Relaxed structures: P4/mmm TiAl(001) on Pnma PtSi(011)

10 cells of TiAl(001) on 2 of PtSi(011), with [100] along [100]; the film is strained by +0.0% and −1.1% in the plane and +0.8% along its normal. The learned potential PET-MAD placed the film on the substrate, for up to three pairs of terminations. DFT then relaxed up to 6 Å on each side of the interface, with the rest of the substrate held and the rest of the film rigid, and the same atoms of each slab alone.

The strained slab of P4/mmm TiAl(001) alone (30 Al and 30 Ti atoms), relaxed in r2SCAN+rVV10:
60
Lattice="5.6106 0 0 0 13.8836 0 0 0 23.04" pbc="T T F"
Ti 1.293 2.207 6.497
Ti 4.098 2.207 6.497
Ti 1.293 4.984 6.497
Ti 4.098 4.984 6.497
Ti 1.293 7.761 6.497
Ti 4.098 7.761 6.497
Ti 1.293 10.537 6.497
Ti 4.098 10.537 6.497
Ti 1.293 13.314 6.497
Ti 4.098 13.314 6.497
Al 2.696 0.819 8.445
Al 5.501 0.819 8.445
Al 2.696 3.595 8.445
Al 5.501 3.595 8.445
Al 2.696 6.372 8.445
Al 5.501 6.372 8.445
Al 2.696 9.149 8.445
Al 5.501 9.149 8.445
Al 2.696 11.925 8.445
Al 5.501 11.925 8.445
Ti 1.293 2.207 10.502
Ti 4.099 2.207 10.502
Ti 1.293 4.984 10.502
Ti 4.099 4.984 10.502
Ti 1.293 7.761 10.502
Ti 4.099 7.761 10.502
Ti 1.293 10.537 10.502
Ti 4.099 10.537 10.502
Ti 1.293 13.314 10.502
Ti 4.099 13.314 10.502
Al 2.696 0.819 12.521
Al 5.502 0.819 12.521
Al 2.696 3.595 12.521
Al 5.502 3.595 12.521
Al 2.696 6.372 12.521
Al 5.502 6.372 12.521
Al 2.696 9.149 12.521
Al 5.502 9.149 12.521
Al 2.696 11.925 12.521
Al 5.502 11.925 12.521
Ti 1.294 2.207 14.575
Ti 4.099 2.207 14.575
Ti 1.294 4.984 14.575
Ti 4.099 4.984 14.575
Ti 1.294 7.761 14.575
Ti 4.099 7.761 14.575
Ti 1.294 10.537 14.575
Ti 4.099 10.537 14.575
Ti 1.294 13.314 14.575
Ti 4.099 13.314 14.575
Al 2.695 0.819 16.507
Al 5.5 0.819 16.507
Al 2.695 3.596 16.507
Al 5.5 3.596 16.507
Al 2.695 6.373 16.507
Al 5.5 6.373 16.507
Al 2.695 9.149 16.507
Al 5.5 9.149 16.507
Al 2.695 11.926 16.507
Al 5.5 11.926 16.507

The interface (30 Al, 32 Pt, 32 Si and 30 Ti atoms), relaxed in r2SCAN+rVV10:
124
Lattice="5.6106 0 0 0 13.8836 0 0 0 35.84" pbc="T T F"
Si 4.641 3.049 6.53
Si 3.775 6.523 6.535
Si 4.641 9.991 6.53
Si 3.775 13.465 6.535
Pt 2.801 1.65 7.343
Pt 5.607 5.12 7.347
Pt 2.801 8.592 7.343
Pt 5.607 12.062 7.347
Pt 5.565 1.035 7.582
Pt 2.845 4.506 7.577
Pt 5.565 7.977 7.582
Pt 2.845 11.448 7.577
Si 1.015 3.086 8.308
Si 1.785 6.557 8.312
Si 1.015 10.027 8.308
Si 1.785 13.499 8.312
Si 3.838 1.318 9.46
Si 4.578 4.788 9.463
Si 3.838 8.26 9.46
Si 4.578 11.73 9.463
Pt 2.805 3.368 10.33
Pt 5.609 6.839 10.332
Pt 2.805 10.31 10.33
Pt 5.609 13.781 10.332
Pt 0.022 2.785 10.594
Pt 2.782 6.256 10.592
Pt 0.022 9.727 10.594
Pt 2.782 13.198 10.592
Si 1.81 1.371 11.467
Si 0.995 4.842 11.467
Si 1.81 8.313 11.467
Si 0.995 11.784 11.467
Si 3.823 3.114 12.52
Si 4.619 6.616 12.536
Si 3.827 10.085 12.527
Si 4.598 13.543 12.53
Pt 5.592 1.705 13.396
Pt 2.837 5.187 13.355
Pt 5.592 8.703 13.433
Pt 2.823 12.131 13.386
Pt 2.807 8.057 13.636
Pt 2.794 1.126 13.655
Pt 0.017 4.584 13.663
Pt 0.008 11.573 13.692
Si 1.803 3.198 14.519
Si 1.036 6.661 14.481
Si 1.782 10.125 14.473
Si 1.026 13.605 14.587
Si 4.609 1.461 15.64
Si 3.807 4.927 15.605
Si 4.644 8.462 15.696
Si 3.871 11.861 15.662
Pt 2.782 0.097 16.451
Pt 0.027 3.554 16.453
Pt 2.827 6.958 16.461
Pt 5.589 6.381 16.619
Pt 2.784 9.807 16.599
Pt 2.871 2.939 16.696
Pt 5.556 13.328 16.787
Pt 5.532 10.467 16.904
Si 1.015 1.568 17.421
Si 1.868 11.912 17.399
Si 1.749 4.997 17.547
Si 1.072 8.355 17.514
Al 5.581 3.597 19.2
Al 2.906 6.527 19.24
Al 2.817 0.838 19.276
Al 2.876 3.591 19.3
Al 5.604 6.501 19.258
Al 5.59 11.993 19.318
Al 5.586 0.782 19.436
Al 2.793 9.302 19.352
Al 5.531 9.333 19.425
Al 2.777 11.999 19.588
Ti 1.425 5.058 21.141
Ti 4.256 5.051 21.21
Ti 1.404 2.292 21.275
Ti 4.199 2.276 21.256
Ti 1.406 7.823 21.26
Ti 4.188 7.831 21.261
Ti 4.199 13.398 21.349
Ti 1.368 10.596 21.416
Ti 4.185 10.61 21.378
Ti 1.397 13.404 21.407
Al 0.006 3.682 23.324
Al 2.808 3.688 23.324
Al 0.008 6.428 23.32
Al 2.805 6.424 23.324
Al 2.805 0.917 23.366
Al 5.603 0.92 23.369
Al 2.796 9.191 23.368
Al 5.598 9.191 23.372
Al 2.799 12.003 23.39
Al 5.596 12.001 23.391
Ti 1.399 2.279 25.371
Ti 4.204 2.279 25.371
Ti 1.399 5.056 25.371
Ti 4.204 5.056 25.371
Ti 1.399 7.833 25.371
Ti 4.204 7.833 25.371
Ti 1.399 10.61 25.371
Ti 4.204 10.61 25.371
Ti 1.399 13.386 25.371
Ti 4.204 13.386 25.371
Al 2.801 0.893 27.4
Al 5.607 0.893 27.4
Al 2.801 3.67 27.4
Al 5.607 3.67 27.4
Al 2.801 6.447 27.4
Al 5.607 6.447 27.4
Al 2.801 9.224 27.4
Al 5.607 9.224 27.4
Al 2.801 12 27.4
Al 5.607 12 27.4
Ti 1.395 2.278 29.334
Ti 4.2 2.278 29.334
Ti 1.395 5.055 29.334
Ti 4.2 5.055 29.334
Ti 1.395 7.831 29.334
Ti 4.2 7.831 29.334
Ti 1.395 10.608 29.334
Ti 4.2 10.608 29.334
Ti 1.395 13.385 29.334
Ti 4.2 13.385 29.334

The strained slab of P4/mmm TiAl(001) alone (30 Al and 30 Ti atoms), relaxed in r2SCAN+rVV10:
60
Lattice="5.6106 0 0 0 13.8836 0 0 0 23.04" pbc="T T F"
Al 0.003 0.872 6.545
Al 2.808 0.872 6.545
Al 0.003 3.649 6.545
Al 2.808 3.649 6.545
Al 0.003 6.425 6.545
Al 2.808 6.425 6.545
Al 0.003 9.202 6.545
Al 2.808 9.202 6.545
Al 0.003 11.979 6.545
Al 2.808 11.979 6.545
Ti 1.406 2.26 8.438
Ti 4.211 2.26 8.438
Ti 1.406 5.037 8.438
Ti 4.211 5.037 8.438
Ti 1.406 7.814 8.438
Ti 4.211 7.814 8.438
Ti 1.406 10.59 8.438
Ti 4.211 10.591 8.438
Ti 1.406 13.367 8.438
Ti 4.211 13.367 8.438
Al 0.003 0.872 10.521
Al 2.808 0.872 10.521
Al 0.003 3.649 10.521
Al 2.808 3.649 10.521
Al 0.003 6.425 10.521
Al 2.808 6.425 10.521
Al 0.003 9.202 10.521
Al 2.808 9.202 10.521
Al 0.003 11.979 10.521
Al 2.808 11.979 10.521
Ti 1.406 2.26 12.545
Ti 4.211 2.26 12.545
Ti 1.406 5.037 12.545
Ti 4.211 5.037 12.545
Ti 1.406 7.814 12.545
Ti 4.211 7.814 12.545
Ti 1.406 10.59 12.545
Ti 4.211 10.59 12.545
Ti 1.406 13.367 12.545
Ti 4.211 13.367 12.545
Al 0.003 0.875 14.574
Al 2.809 0.875 14.574
Al 0.003 3.651 14.574
Al 2.809 3.651 14.574
Al 0.003 6.428 14.574
Al 2.809 6.428 14.574
Al 0.003 9.205 14.574
Al 2.809 9.205 14.574
Al 0.003 11.981 14.574
Al 2.809 11.981 14.574
Ti 1.402 2.259 16.509
Ti 4.207 2.259 16.509
Ti 1.402 5.036 16.509
Ti 4.207 5.036 16.509
Ti 1.402 7.812 16.509
Ti 4.207 7.812 16.509
Ti 1.402 10.589 16.509
Ti 4.207 10.589 16.509
Ti 1.402 13.366 16.509
Ti 4.207 13.366 16.509
